Relaxed point defects in Ag8K8HfSn7Mg8O32 (P1)

Each is one defect in a periodic cell, named by the atoms that it adds and removes. Nearby atoms may have rearranged, and its site needn't be the most stable one. Unless it was free, the lattice is the bulk crystal's, which may come from another functional.

Pd in place of one Ag atom (Ag15Hf2K16Mg16O64PdSn14, charge +3), loosely relaxed in r2SCAN+rVV10:
128
Lattice="0.048 6.3109 10.9096 0.0475 -6.3205 10.9152 12.3003 -6.3152 -0.0013" pbc="T T T"
O 10.263 -5.549 1.344
K 6.15 -2.359 1.414
Mg 9.255 -3.998 2.248
O 8.14 -5.577 3.165
Mg 3.125 -2.353 3.196
K 6.252 -3.959 4.04
O 10.289 -7.136 4.096
Ag 12.314 -3.963 4.064
O 10.263 -3.94 4.056
Ag 0.068 -0.81 4.114
O 2.126 -0.78 4.099
K 6.173 -0.797 4.135
Mg 9.293 -5.494 4.984
O 4.258 -2.399 5.008
Sn 9.249 -2.434 4.958
O 8.194 -7.145 5.929
Sn 3.155 -3.867 5.891
O 8.23 -3.893 5.936
Mg 3.158 -0.859 5.897
O 8.242 -0.873 5.952
O 10.312 -8.65 6.823
O 10.33 -5.556 6.821
K 6.281 -5.503 6.757
Ag 0.088 -2.352 6.837
O 2.145 -2.367 6.843
O 10.488 -2.319 6.78
Ag 0.063 0.767 6.795
O 2.128 0.809 6.775
K 6.191 -2.358 6.86
Sn 9.274 -7.069 7.739
O 4.251 -4.001 7.697
O 4.268 -0.7 7.721
Pd 0.762 3.297 7.727
Mg 9.299 -4.045 7.75
Sn 9.3 -0.688 7.753
O 8.194 -8.643 8.65
Sn 3.16 -5.554 8.61
O 8.175 -5.579 8.614
Mg 3.148 -2.321 8.642
O 8.292 -2.325 8.591
Sn 3.146 0.732 8.622
O 8.184 0.753 8.635
O 2.079 2.403 9.389
O 10.3 -10.25 9.535
Ag 0.048 -3.96 9.529
O 2.133 -3.978 9.525
K 6.284 -3.938 9.492
O 2.133 -0.76 9.545
O 10.371 -0.834 9.542
K 6.212 -7.093 9.587
O 10.302 -7.147 9.561
O 10.273 -3.964 9.554
Ag 0.077 -0.837 9.576
K 6.197 -0.805 9.583
Ag 12.287 -4.214 9.992
O 4.24 -5.49 10.414
O 4.259 -2.392 10.45
O 4.212 0.888 10.407
Sn 9.278 -8.745 10.47
Mg 9.271 -5.503 10.461
Sn 9.296 -2.432 10.466
Mg 9.309 0.831 10.453
Sn 3.181 -3.88 11.345
O 8.183 -10.23 11.352
O 8.195 -7.156 11.379
Mg 3.16 -7.129 11.357
O 8.175 -3.9 11.351
Mg 3.131 -0.841 11.358
O 8.223 -0.848 11.353
Sn 3.179 2.438 11.366
Ag 0.056 -5.52 12.235
O 2.14 -5.495 12.222
K 6.276 -5.509 12.224
O 2.131 0.841 12.225
K 6.28 0.792 12.215
O 10.307 -8.655 12.289
O 10.302 -5.554 12.278
Ag 0.086 -2.382 12.302
O 2.146 -2.386 12.283
K 6.185 -2.356 12.308
O 10.335 -2.342 12.281
O 2.162 3.95 12.258
Ag 0.108 3.968 12.307
Ag 12.352 -5.599 12.412
Sn 9.272 -7.056 13.189
O 4.26 -7.048 13.197
O 4.233 -3.993 13.173
Mg 9.302 -3.989 13.174
O 4.245 -0.739 13.222
Sn 9.293 -0.741 13.185
O 4.245 2.312 13.155
Hf 3.143 -5.634 14.036
O 8.198 -8.64 14.106
O 8.19 -5.571 14.092
Mg 3.107 -2.348 14.096
O 8.222 -2.323 14.1
Hf 3.142 0.709 14.061
K 6.306 -3.943 14.928
O 10.323 -7.15 15.013
O 2.137 -3.966 15.041
O 10.329 -3.931 14.983
K 6.223 -0.814 15.035
Ag 0.075 2.388 15.002
O 2.147 2.362 15.012
Ag 0.092 -0.82 15.067
O 2.15 -0.771 15.052
O 4.28 0.85 15.847
O 4.303 -5.484 15.852
Mg 9.336 -5.482 15.896
Sn 9.311 -2.423 15.911
O 4.169 -2.373 16.023
Sn 3.247 -3.996 16.75
O 8.211 -3.904 16.802
Mg 3.285 -0.683 16.761
O 11.955 -8.457 17.316
K 6.345 -5.523 17.676
O 10.341 -5.527 17.714
O 2.191 0.816 17.697
Ag 0.097 0.854 17.712
K 6.25 -2.358 17.767
Mg 9.342 -3.974 18.629
O 4.197 -3.919 18.582
O 4.237 -0.8 18.604
Mg 3.379 -2.305 19.67
K 6.351 -3.972 20.406
Ag 0.184 -0.859 20.404
O 2.214 -0.811 20.419
O 4.346 -2.418 21.389

Pd in place of one Ag atom (Ag15Hf2K16Mg16O64PdSn14, charge +2, atomic moments summing to 0.9 μB), loosely relaxed in r2SCAN+rVV10:
128
Lattice="0.048 6.3109 10.9096 0.0475 -6.3205 10.9152 12.3003 -6.3152 -0.0013" pbc="T T T"
O 10.254 -5.551 1.347
K 6.153 -2.353 1.421
Mg 9.251 -3.999 2.248
O 8.129 -5.58 3.167
Mg 3.127 -2.348 3.192
K 6.255 -3.952 4.043
O 10.252 -3.948 4.049
O 10.278 -7.138 4.098
Ag 0.062 -0.813 4.11
O 2.125 -0.785 4.098
K 6.171 -0.788 4.147
Mg 9.288 -5.494 4.986
O 4.268 -2.393 5.01
Sn 9.271 -2.429 4.961
O 8.181 -7.153 5.928
Sn 3.157 -3.865 5.893
O 8.228 -3.885 5.934
Mg 3.152 -0.856 5.902
O 8.245 -0.875 5.954
O 10.299 -8.654 6.823
O 10.308 -5.564 6.814
K 6.283 -5.503 6.756
Ag 0.086 -2.374 6.837
O 2.152 -2.373 6.848
O 10.497 -2.334 6.782
Ag 0.047 0.721 6.796
O 2.126 0.77 6.79
K 6.198 -2.359 6.863
Sn 9.271 -7.071 7.739
O 4.259 -4.006 7.7
Mg 9.307 -4.043 7.747
O 4.281 -0.715 7.73
Pd 0.832 3.282 7.653
Sn 9.313 -0.694 7.752
Sn 3.16 -5.559 8.616
O 8.169 -5.58 8.616
Mg 3.151 -2.325 8.646
O 8.29 -2.328 8.589
Sn 3.153 0.726 8.623
O 8.181 0.748 8.632
O 8.185 -8.643 8.652
O 2.092 2.404 9.383
O 10.295 -10.248 9.537
Ag 0.052 -3.958 9.534
O 2.144 -3.976 9.529
K 6.287 -3.934 9.488
O 2.144 -0.763 9.549
K 6.208 -7.091 9.586
O 10.298 -7.147 9.56
O 10.274 -3.967 9.558
Ag 0.081 -0.834 9.572
K 6.205 -0.808 9.585
O 10.353 -0.832 9.551
Ag 12.295 -4.171 9.944
O 4.255 -5.481 10.419
O 4.224 0.882 10.41
Sn 9.277 -8.745 10.47
Mg 9.27 -5.503 10.46
O 4.27 -2.392 10.453
Sn 9.297 -2.431 10.465
Mg 9.309 0.83 10.453
O 8.168 -3.898 11.349
O 8.176 -10.229 11.354
O 8.189 -7.154 11.377
Mg 3.161 -7.123 11.367
Sn 3.183 -3.879 11.352
Mg 3.136 -0.838 11.357
O 8.213 -0.849 11.357
Sn 3.187 2.439 11.365
Ag 0.057 -5.522 12.24
O 2.148 -5.489 12.23
K 6.273 -5.506 12.228
O 2.138 0.845 12.22
K 6.279 0.791 12.218
O 10.3 -8.654 12.289
O 10.293 -5.548 12.271
Ag 0.086 -2.38 12.296
O 2.152 -2.379 12.28
K 6.185 -2.355 12.314
O 10.322 -2.344 12.285
O 2.171 3.946 12.258
Ag 0.106 3.968 12.316
Ag 12.351 -5.594 12.387
Sn 9.27 -7.051 13.188
O 4.274 -7.042 13.208
O 4.242 -3.987 13.177
Mg 9.297 -3.989 13.177
O 4.255 -0.732 13.217
Sn 9.287 -0.744 13.188
O 4.258 2.317 13.154
O 8.196 -8.636 14.111
Hf 3.143 -5.63 14.053
O 8.177 -5.568 14.092
Mg 3.113 -2.345 14.097
O 8.207 -2.324 14.105
Hf 3.141 0.713 14.061
K 6.28 -3.937 14.948
Ag 12.352 -10.277 14.962
O 10.315 -7.141 14.999
O 2.132 -3.961 15.018
O 10.318 -3.933 14.983
Ag 0.105 -0.796 15.04
O 2.171 -0.765 15.043
K 6.211 -0.816 15.04
Ag 0.076 2.387 15.011
O 2.159 2.366 15.009
O 4.289 0.861 15.848
O 4.267 -5.463 15.866
Mg 9.336 -5.484 15.896
Sn 9.306 -2.429 15.912
O 4.158 -2.377 16.027
Sn 3.168 -3.966 16.781
O 8.203 -3.91 16.806
Mg 3.281 -0.684 16.761
O 11.982 -8.461 17.249
K 6.33 -5.52 17.675
O 10.341 -5.527 17.713
Ag 0.102 0.824 17.709
O 2.199 0.817 17.7
K 6.237 -2.368 17.763
Mg 9.342 -3.981 18.631
O 4.207 -3.929 18.592
O 4.245 -0.801 18.6
Mg 3.385 -2.3 19.675
K 6.352 -3.976 20.404
Ag 0.18 -0.855 20.433
O 2.232 -0.804 20.437
O 4.362 -2.418 21.396

Pd in place of one Ag atom (Ag15Hf2K16Mg16O64PdSn14, charge -1), loosely relaxed in r2SCAN+rVV10:
128
Lattice="0.048 6.3109 10.9096 0.0475 -6.3205 10.9152 12.3003 -6.3152 -0.0013" pbc="T T T"
O 10.199 -5.541 1.36
K 6.114 -2.352 1.412
Mg 9.224 -3.983 2.263
O 8.102 -5.568 3.183
Mg 3.098 -2.355 3.201
O 8.121 -2.314 3.205
K 6.204 -3.954 4.039
O 10.24 -7.133 4.107
O 10.225 -3.925 4.081
Ag 0.035 -0.817 4.134
O 2.098 -0.79 4.108
K 6.128 -0.79 4.147
Mg 9.235 -5.482 4.997
O 4.237 -2.407 5.008
Sn 9.211 -2.417 5.012
O 8.133 -7.148 5.93
Sn 3.133 -3.886 5.906
O 8.119 -3.903 5.901
Mg 3.113 -0.832 5.924
O 8.13 -0.842 5.929
O 10.242 -8.647 6.828
K 6.218 -5.513 6.768
O 10.242 -5.543 6.81
Ag 12.307 -5.536 6.819
O 2.142 -2.374 6.838
O 10.256 -2.335 6.828
O 2.103 0.822 6.809
K 6.134 -2.358 6.873
Ag 0.057 -2.431 6.955
Sn 9.225 -7.052 7.743
O 4.233 -3.995 7.714
Mg 9.25 -3.986 7.723
O 4.253 -0.733 7.732
Sn 9.225 -0.732 7.738
Sn 3.133 -5.566 8.635
O 8.13 -5.56 8.624
Sn 3.15 0.742 8.629
O 8.128 0.751 8.628
O 8.146 -8.633 8.659
Mg 3.114 -2.328 8.65
O 8.15 -2.321 8.653
O 10.269 -10.244 9.537
O 2.121 -3.969 9.541
K 6.238 -3.953 9.503
O 10.257 -3.927 9.536
Ag 12.325 -3.941 9.534
O 2.121 2.343 9.539
Pd 12.328 -10.266 9.552
K 6.153 -7.107 9.596
O 10.254 -7.123 9.559
Ag 0.072 -0.914 9.561
O 2.152 -0.76 9.557
K 6.153 -0.792 9.595
O 10.254 -0.825 9.557
O 4.243 -5.475 10.444
O 4.243 0.846 10.443
Mg 9.283 0.839 10.445
Sn 9.261 -8.742 10.465
Mg 9.266 -5.486 10.45
O 4.264 -2.402 10.465
Sn 9.24 -2.419 10.466
O 8.143 -10.218 11.358
O 8.163 -7.154 11.386
Mg 3.131 -7.138 11.361
Sn 3.155 -3.888 11.355
O 8.15 -3.906 11.358
Mg 3.136 -0.828 11.36
O 8.157 -0.848 11.389
Sn 3.169 2.427 11.357
Ag 12.326 -11.769 12.143
K 6.246 -5.515 12.233
Ag 12.335 -5.536 12.235
Ag 0.084 -2.416 12.202
K 6.251 0.802 12.229
O 10.27 -8.65 12.299
O 2.138 -5.493 12.257
O 10.27 -5.544 12.268
O 2.171 -2.371 12.301
K 6.156 -2.362 12.326
O 10.287 -2.336 12.285
O 2.124 0.829 12.25
O 2.153 3.938 12.288
Ag 0.084 3.972 12.276
Sn 9.251 -7.056 13.193
O 4.261 -7.049 13.226
O 4.241 -4.003 13.171
Mg 9.281 -3.987 13.178
O 4.264 -0.724 13.222
Sn 9.252 -0.736 13.194
O 4.238 2.316 13.165
Hf 3.128 -5.622 14.079
O 8.159 -5.568 14.085
Mg 3.144 -2.363 14.111
O 8.179 -2.321 14.111
Hf 3.132 0.692 14.085
Ag 12.337 -10.25 14.991
O 10.286 -7.138 15.018
O 2.122 -3.965 15.021
K 6.251 -3.958 14.95
O 10.28 -3.929 14.993
Ag 12.344 -3.934 15.024
Ag 0.082 -0.813 15.037
O 2.146 -0.795 15.021
O 2.128 2.352 15.016
K 6.176 -0.805 15.06
O 4.242 -5.47 15.874
Mg 9.286 -5.485 15.908
O 4.273 -2.411 15.929
Sn 9.261 -2.423 15.927
O 4.251 0.845 15.864
Sn 3.173 -3.895 16.817
O 8.161 -3.907 16.806
Mg 3.157 -0.834 16.842
O 10.272 -5.552 17.711
K 6.27 -5.512 17.68
O 2.17 0.816 17.711
Ag 12.354 -5.467 17.817
Ag 0.1 -2.353 17.768
O 2.166 -2.387 17.758
K 6.184 -2.363 17.785
O 4.269 -3.997 18.625
Mg 9.318 -3.991 18.642
O 4.291 -0.744 18.651
Mg 3.173 -2.326 19.561
K 6.292 -3.957 20.412
O 2.194 -0.781 20.466
Ag 0.111 -0.682 20.471
O 4.308 -2.407 21.379

Pd in place of one Ag atom (Ag15Hf2K16Mg16O64PdSn14, atomic moments summing to 0.9 μB), loosely relaxed in r2SCAN+rVV10:
128
Lattice="0.048 6.3109 10.9096 0.0475 -6.3205 10.9152 12.3003 -6.3152 -0.0013" pbc="T T T"
O 8.105 -3.907 0.442
O 10.224 -5.548 1.353
K 6.11 -2.36 1.41
Mg 9.231 -3.99 2.265
O 8.114 -5.571 3.173
Mg 3.091 -2.363 3.196
O 8.136 -2.321 3.196
K 6.206 -3.958 4.038
O 10.245 -7.14 4.103
O 10.233 -3.931 4.082
Ag 12.294 -3.912 4.14
Ag 0.031 -0.814 4.123
O 2.089 -0.796 4.104
K 6.13 -0.803 4.144
Mg 9.239 -5.488 4.995
O 4.223 -2.412 5.011
Sn 9.215 -2.424 5.013
O 8.143 -7.16 5.929
Sn 3.127 -3.895 5.899
O 8.125 -3.907 5.901
Mg 3.107 -0.839 5.921
O 8.144 -0.846 5.929
O 10.264 -8.656 6.828
K 6.221 -5.521 6.764
O 10.245 -5.547 6.807
Ag 12.308 -5.465 6.808
Ag 0.055 -2.372 6.842
O 2.117 -2.39 6.843
O 10.277 -2.338 6.825
O 2.104 0.817 6.804
K 6.137 -2.365 6.868
Sn 9.231 -7.058 7.737
O 4.218 -4.004 7.709
Mg 9.258 -3.99 7.719
O 4.237 -0.746 7.734
Sn 9.232 -0.742 7.733
Sn 3.147 -5.582 8.627
O 8.14 -5.575 8.629
Mg 3.122 -2.331 8.645
Sn 3.144 0.737 8.626
O 8.143 0.743 8.625
O 8.161 -8.64 8.657
O 8.163 -2.325 8.652
Ag 12.328 -10.27 9.529
O 10.266 -10.25 9.537
O 2.118 -3.983 9.537
K 6.242 -3.962 9.497
O 10.263 -3.933 9.533
Ag 12.326 -3.914 9.465
O 2.126 -0.773 9.548
O 2.118 2.338 9.532
K 6.152 -7.118 9.593
O 10.275 -7.142 9.556
Ag 0.065 -0.795 9.552
K 6.154 -0.801 9.59
O 10.274 -0.829 9.552
O 4.23 -5.484 10.441
Mg 9.269 -5.491 10.45
O 4.23 0.834 10.438
Mg 9.27 0.826 10.446
Sn 9.245 -8.743 10.468
O 4.248 -2.409 10.46
Sn 9.243 -2.429 10.465
O 8.172 -7.162 11.384
Mg 3.125 -7.149 11.36
Sn 3.163 -3.898 11.358
O 8.153 -3.912 11.354
Mg 3.126 -0.833 11.356
O 8.172 -0.846 11.381
Sn 3.163 2.42 11.354
Ag 12.332 -11.844 12.245
O 2.116 -5.494 12.249
K 6.248 -5.523 12.231
Ag 12.333 -5.524 12.241
O 2.117 0.822 12.247
K 6.247 0.794 12.228
O 10.29 -8.658 12.287
O 10.273 -5.551 12.266
Ag 0.081 -2.372 12.293
O 2.145 -2.386 12.287
K 6.158 -2.365 12.321
O 10.288 -2.342 12.282
Ag 0.079 3.945 12.28
O 2.143 3.93 12.283
O 4.249 -7.053 13.219
Sn 9.256 -7.059 13.195
O 4.232 -4.008 13.165
Mg 9.278 -3.995 13.177
O 4.25 -0.736 13.215
Sn 9.255 -0.743 13.192
O 4.23 2.307 13.162
Hf 3.129 -5.63 14.083
O 8.162 -5.577 14.086
Mg 3.141 -2.367 14.108
O 8.182 -2.326 14.109
Hf 3.128 0.685 14.081
O 10.291 -7.147 15.019
O 2.12 -3.969 15.017
K 6.251 -3.963 14.952
O 10.281 -3.936 14.992
Ag 12.341 -3.944 15.007
O 2.14 -0.803 15.018
O 2.119 2.343 15.014
Ag 0.082 -0.856 15.094
K 6.175 -0.808 15.055
O 4.237 -5.479 15.867
Mg 9.289 -5.493 15.907
O 4.266 -2.415 15.93
Sn 9.263 -2.429 15.923
O 4.241 0.839 15.863
Sn 3.17 -3.898 16.814
O 8.173 -3.914 16.811
Mg 3.15 -0.846 16.834
O 10.298 -5.556 17.719
Ag 12.363 -5.599 17.715
K 6.268 -5.523 17.677
Pd 0.099 -2.377 17.739
O 2.156 0.807 17.716
O 2.137 -2.396 17.752
K 6.185 -2.371 17.78
O 4.26 -4.001 18.622
Mg 9.306 -3.998 18.633
O 4.282 -0.759 18.645
Mg 3.166 -2.337 19.555
K 6.289 -3.965 20.41
Ag 0.114 -0.836 20.406
O 2.175 -0.78 20.459
O 4.297 -2.413 21.375

Pd in place of one Ag atom (Ag15Hf2K16Mg16O64PdSn14, charge +1), loosely relaxed in r2SCAN+rVV10:
128
Lattice="0.048 6.3109 10.9096 0.0475 -6.3205 10.9152 12.3003 -6.3152 -0.0013" pbc="T T T"
O 8.108 -3.909 0.442
O 10.23 -5.547 1.353
K 6.11 -2.361 1.409
Mg 9.233 -3.99 2.262
O 8.123 -5.567 3.176
Mg 3.089 -2.363 3.198
O 8.141 -2.323 3.2
K 6.206 -3.96 4.041
O 10.251 -7.14 4.102
O 10.249 -3.93 4.088
Ag 0.032 -0.818 4.124
O 2.084 -0.793 4.105
K 6.13 -0.802 4.145
Ag 12.295 -3.908 4.152
Mg 9.242 -5.492 4.995
O 4.22 -2.411 5.012
Sn 9.218 -2.423 5.005
O 8.148 -7.155 5.929
Sn 3.122 -3.893 5.897
O 8.14 -3.901 5.908
O 8.16 -0.854 5.936
Mg 3.104 -0.843 5.92
O 10.269 -8.654 6.828
K 6.223 -5.522 6.767
O 10.257 -5.541 6.809
Ag 12.307 -5.462 6.808
Ag 0.054 -2.371 6.842
O 2.11 -2.391 6.844
O 10.322 -2.341 6.823
O 2.092 0.824 6.805
K 6.134 -2.364 6.869
Sn 9.234 -7.056 7.736
O 4.212 -4.008 7.707
Mg 9.26 -3.993 7.72
O 4.232 -0.743 7.73
Sn 9.235 -0.738 7.739
Sn 3.14 -5.582 8.629
O 8.146 -5.571 8.629
Mg 3.12 -2.331 8.645
O 8.178 -2.327 8.643
Sn 3.142 0.735 8.628
O 8.148 0.746 8.625
O 8.165 -8.639 8.655
Ag 12.326 -10.263 9.527
O 10.271 -10.25 9.537
O 2.11 -3.984 9.535
K 6.242 -3.96 9.499
O 10.278 -3.928 9.526
Ag 12.328 -3.912 9.457
O 2.117 -0.772 9.547
O 10.29 -0.83 9.546
O 2.107 2.341 9.528
K 6.153 -7.118 9.591
O 10.279 -7.143 9.555
Ag 0.062 -0.803 9.551
K 6.153 -0.801 9.589
O 4.224 -5.49 10.438
Mg 9.271 -5.492 10.448
O 4.224 0.836 10.435
Mg 9.271 0.828 10.448
Sn 9.246 -8.745 10.469
O 4.243 -2.408 10.459
Sn 9.248 -2.425 10.466
O 8.161 -3.914 11.348
O 8.177 -7.162 11.385
Mg 3.123 -7.149 11.36
Sn 3.16 -3.898 11.356
Mg 3.122 -0.834 11.356
O 8.176 -0.844 11.375
Sn 3.162 2.418 11.358
Ag 12.332 -11.843 12.246
O 2.111 -5.495 12.248
K 6.249 -5.522 12.232
Ag 12.332 -5.526 12.243
O 2.111 0.822 12.246
K 6.247 0.792 12.23
O 10.293 -8.657 12.29
O 10.277 -5.552 12.266
Ag 0.079 -2.373 12.295
O 2.138 -2.388 12.288
K 6.158 -2.366 12.318
O 10.297 -2.343 12.278
Ag 0.082 3.945 12.277
O 2.14 3.93 12.281
O 4.248 -7.055 13.219
Sn 9.258 -7.059 13.196
O 4.224 -4.007 13.17
Mg 9.282 -3.994 13.177
O 4.242 -0.741 13.221
Sn 9.258 -0.745 13.189
O 4.228 2.306 13.166
Hf 3.129 -5.635 14.075
O 8.168 -5.577 14.091
Mg 3.134 -2.367 14.107
O 8.185 -2.327 14.108
Hf 3.129 0.691 14.077
O 10.305 -7.149 15.024
O 2.107 -3.968 15.024
K 6.253 -3.961 14.953
O 10.289 -3.936 14.993
Ag 12.342 -3.94 15.009
O 2.127 -0.8 15.023
O 2.113 2.343 15.016
Ag 0.081 -0.854 15.098
K 6.176 -0.81 15.054
O 4.23 -5.476 15.869
Mg 9.293 -5.491 15.905
O 4.247 -2.409 15.941
Sn 9.266 -2.429 15.921
O 4.234 0.835 15.867
Sn 3.169 -3.904 16.811
O 8.181 -3.919 16.814
Mg 3.149 -0.838 16.832
O 10.312 -5.564 17.72
Ag 12.363 -5.604 17.714
K 6.269 -5.522 17.68
Pd 0.098 -2.379 17.738
O 2.086 -2.396 17.749
O 2.145 0.803 17.716
K 6.187 -2.37 17.779
O 4.242 -3.988 18.618
Mg 9.309 -3.995 18.633
O 4.263 -0.77 18.64
Mg 3.167 -2.338 19.56
K 6.288 -3.965 20.41
Ag 0.114 -0.839 20.399
O 2.16 -0.786 20.454
O 4.289 -2.412 21.371
